Relaxed structures: NaBaCoH6

In NaBaCoH6, one Ba atom in 4 was replaced by Ca or Y. All runs used one cell of 36 atoms, in which the atoms and the lattice relaxed.

NaBaCoH6 (F-43m), relaxed in r2SCAN (our DFT code):
{"group": "F-43m", "cell": {"a": 7.574}, "sites": [["Ba", "4b", 0, 0, 0.5], ["Co", "4c", 0.25, 0.25, 0.25], ["H", "24g", 0.0461, 0.25, 0.25], ["Na", "4a", 0, 0, 0]]}

NaBaCoH6 (F-43m), relaxed in LDA (our DFT code):
{"group": "F-43m", "cell": {"a": 7.406}, "sites": [["Ba", "4b", 0, 0, 0.5], ["Co", "4c", 0.25, 0.25, 0.25], ["H", "24g", 0.0434, 0.25, 0.25], ["Na", "4a", 0, 0, 0]]}

NaBaCoH6 (F-43m), relaxed in r2SCAN+rVV10 (our DFT code):
{"group": "F-43m", "cell": {"a": 7.531}, "sites": [["Ba", "4b", 0, 0, 0.5], ["Co", "4c", 0.25, 0.25, 0.25], ["H", "24g", 0.0448, 0.25, 0.25], ["Na", "4a", 0, 0, 0]]}

Ca substituting for Ba in NaBaCoH6 (F-43m), 1 in 4, relaxed in r2SCAN (our DFT code):
{"group": "P-43m", "cell": {"a": 7.419}, "sites": [["Ba", "3d", 0, 0, 0.5], ["Ca", "1b", 0.5, 0.5, 0.5], ["Co", "4e", 0.2609, 0.2609, 0.2609], ["H", "12i", 0.0522, 0.2615, 0.2615], ["H", "12i", 0.2629, 0.2629, 0.4677], ["Na", "1a", 0, 0, 0], ["Na", "3c", 0, 0.5, 0.5]]}

Ca substituting for Ba in NaBaCoH6 (F-43m), 1 in 4, relaxed in PBEsol (GPAW):
{"group": "P-43m", "cell": {"a": 7.368}, "sites": [["Ba", "3d", 0, 0, 0.5], ["Ca", "1b", 0.5, 0.5, 0.5], ["Co", "4e", 0.2608, 0.2608, 0.2608], ["H", "12i", 0.0507, 0.2618, 0.2618], ["H", "12i", 0.2631, 0.2631, 0.4696], ["Na", "1a", 0, 0, 0], ["Na", "3c", 0, 0.5, 0.5]]}

Ca substituting for Ba in NaBaCoH6 (F-43m), 1 in 4, relaxed in LDA (our DFT code):
{"group": "P-43m", "cell": {"a": 7.257}, "sites": [["Ba", "3d", 0, 0, 0.5], ["Ca", "1b", 0.5, 0.5, 0.5], ["Co", "4e", 0.2612, 0.2612, 0.2612], ["H", "12i", 0.05, 0.2624, 0.2624], ["H", "12i", 0.2636, 0.2636, 0.4712], ["Na", "1a", 0, 0, 0], ["Na", "3c", 0, 0.5, 0.5]]}

Ca substituting for Ba in NaBaCoH6 (F-43m), 1 in 4, relaxed in r2SCAN+rVV10 (our DFT code):
{"group": "P-43m", "cell": {"a": 7.379}, "sites": [["Ba", "3d", 0, 0, 0.5], ["Ca", "1b", 0.5, 0.5, 0.5], ["Co", "4e", 0.2609, 0.2609, 0.2609], ["H", "12i", 0.051, 0.2615, 0.2615], ["H", "12i", 0.2629, 0.2629, 0.469], ["Na", "1a", 0, 0, 0], ["Na", "3c", 0, 0.5, 0.5]]}

Ca substituting for Ba in NaBaCoH6 (F-43m), 1 in 4, relaxed in HSE06 (our DFT code):
{"group": "P-43m", "cell": {"a": 7.419}, "sites": [["Ba", "3d", 0, 0, 0.5], ["Ca", "1b", 0.5, 0.5, 0.5], ["Co", "4e", 0.2604, 0.2604, 0.2604], ["H", "12i", 0.051, 0.2606, 0.2606], ["H", "12i", 0.2622, 0.2622, 0.4677], ["Na", "1a", 0, 0, 0], ["Na", "3c", 0, 0.5, 0.5]]}

Y substituting for Ba in NaBaCoH6 (F-43m), 1 in 4, spin-polarized, relaxed in r2SCAN (our DFT code):
{"group": "P-43m", "cell": {"a": 7.359}, "sites": [["Ba", "3d", 0, 0, 0.5], ["Co", "4e", 0.2684, 0.2684, 0.2684], ["H", "12i", 0.0571, 0.2667, 0.2667], ["H", "12i", 0.2696, 0.2696, 0.4786], ["Na", "1a", 0, 0, 0], ["Na", "3c", 0, 0.5, 0.5], ["Y", "1b", 0.5, 0.5, 0.5]]}

Y substituting for Ba in NaBaCoH6 (F-43m), 1 in 4, spin-polarized, relaxed in PBEsol (GPAW):
{"group": "P-43m", "cell": {"a": 7.303}, "sites": [["Ba", "3d", 0, 0, 0.5], ["Co", "4e", 0.2687, 0.2687, 0.2687], ["H", "12i", 0.0556, 0.2665, 0.2665], ["H", "12i", 0.2696, 0.2696, 0.4812], ["Na", "1a", 0, 0, 0], ["Na", "3c", 0, 0.5, 0.5], ["Y", "1b", 0.5, 0.5, 0.5]]}

Y substituting for Ba in NaBaCoH6 (F-43m), 1 in 4, spin-polarized, relaxed in LDA (our DFT code):
{"group": "P-43m", "cell": {"a": 7.203}, "sites": [["Ba", "3d", 0, 0, 0.5], ["Co", "4e", 0.2681, 0.2681, 0.2681], ["H", "12i", 0.0544, 0.266, 0.266], ["H", "12i", 0.2687, 0.2687, 0.4816], ["Na", "1a", 0, 0, 0], ["Na", "3c", 0, 0.5, 0.5], ["Y", "1b", 0.5, 0.5, 0.5]]}

Y substituting for Ba in NaBaCoH6 (F-43m), 1 in 4, spin-polarized, relaxed in r2SCAN+rVV10 (our DFT code):
{"group": "P-43m", "cell": {"a": 7.321}, "sites": [["Ba", "3d", 0, 0, 0.5], ["Co", "4e", 0.2681, 0.2681, 0.2681], ["H", "12i", 0.0557, 0.2663, 0.2663], ["H", "12i", 0.2692, 0.2692, 0.4796], ["Na", "1a", 0, 0, 0], ["Na", "3c", 0, 0.5, 0.5], ["Y", "1b", 0.5, 0.5, 0.5]]}
